Crystal record: LiAgSc2S4 (I-4)

This crystal was modelled from LiAgGa2S4 (I-4; itself a constructed crystal) by replacing Ga by Sc.

How was it computed?
The geometry is from r2SCAN (our DFT code, 500 eV cutoff) under symmetry constraints. Single-point runs followed with the hybrid HSE06 (our DFT code). Values from PBEsol (our DFT code) follow a separate relaxation.

Computing times, on virtual CPUs of a shared AMD EPYC server
Method | k-points | One run
r2SCAN (our DFT code) | 6×6×6 | 56 s on 1 CPU
PBEsol (our DFT code) | 6×6×6 | 26 s on 1 CPU
r2SCAN+D3(BJ)-ATM (our DFT code) | 6×6×6 | 27 s on 1 CPU
TASK (VASP) | 6×6×6 | not given
HSE06 (our DFT code) | 4×4×4 | 40 s on 2 CPUs
DD-r2SCANH (VASP) | 4×4×4 | not given
HSE06+BSE (VASP) | 6×6×6 | not given
One run is the wall time to compute the 8-atom cell from scratch, at fixed geometry with those k-points, plus any analysis of its bands, orbitals and charges, which differs between methods. One run of DD-r2SCANH (VASP) leaves out the run for its permittivity. The time of a method with +BSE in its name includes its semilocal bands and screening, but not the run whose gap it borrows.

The formation energy's elemental references include the S8 molecule.

Where are the atoms?
data_LiAgSc2S4
_symmetry_space_group_name_H-M 'I-4'
_symmetry_Int_Tables_number 82
_cell_length_a 5.726
_cell_length_b 5.726
_cell_length_c 11.466
_cell_angle_alpha 90
_cell_angle_beta 90
_cell_angle_gamma 90
loop_
_atom_site_label
_atom_site_fract_x
_atom_site_fract_y
_atom_site_fract_z
Li1 0 0 0
S1 0.2393 0.2578 0.3787
Sc1 0 0 0.5
Sc2 0 0.5 0.25
Ag1 0.5 0 0.25

Li has 4 S at 2.47 Å; Sc has 4 S at 2.45 Å; Ag has 4 S at 2.57 Å.

What does the calculation predict?
Property | Method and value
Band gap (eV) | r2SCAN gives 2.29, HSE06 gives 3.04, PBEsol gives 1.88
Formation energy (eV/atom) | r2SCAN gives −1.587, PBEsol gives −1.366
Volume per atom (Å³) | r2SCAN gives 23.50, PBEsol gives 22.70
Mean static permittivity | r2SCAN gives 8.0, PBEsol gives 8.7
Bulk modulus (GPa) | PBEsol gives 48
Harmonic-mean electron mass (m_e) | r2SCAN gives 1.013, PBEsol gives 0.954

In r2SCAN the gap is indirect; the valence edge is mainly S p and Ag d; the conduction edge is mainly Sc d. Excitons were added by the Bethe-Salpeter equation (HSE06+BSE, in VASP), on r2SCAN bands moved rigidly to the gap of HSE06. In tests, such excitons' binding energies lay 10 to 90% above those of published calculations. The ions are held still. In a polar crystal their screening weakens the real binding, at times severalfold if it is well under 1 eV. The equation's k-mesh and limited bands can put its refractive index 5% off, or 10% near the absorption edge. HSE06's gap is often 1 to 3 eV too narrow in a wide-gap crystal, and about 1 eV in a thin film, which puts the excitons too low by as much, and an index up to 15% too high. In HSE06+BSE, the lowest direct exciton's binding energy is 0.53 eV, the lowest bright exciton's energy is 3.00 eV and the mean refractive index at 589 nm is 2.57. The binding energy counts from the smallest direct gap, and that exciton is bright.

What is known of its stability?
At 0 K, r2SCAN finds no imaginary vibration at the zone centre.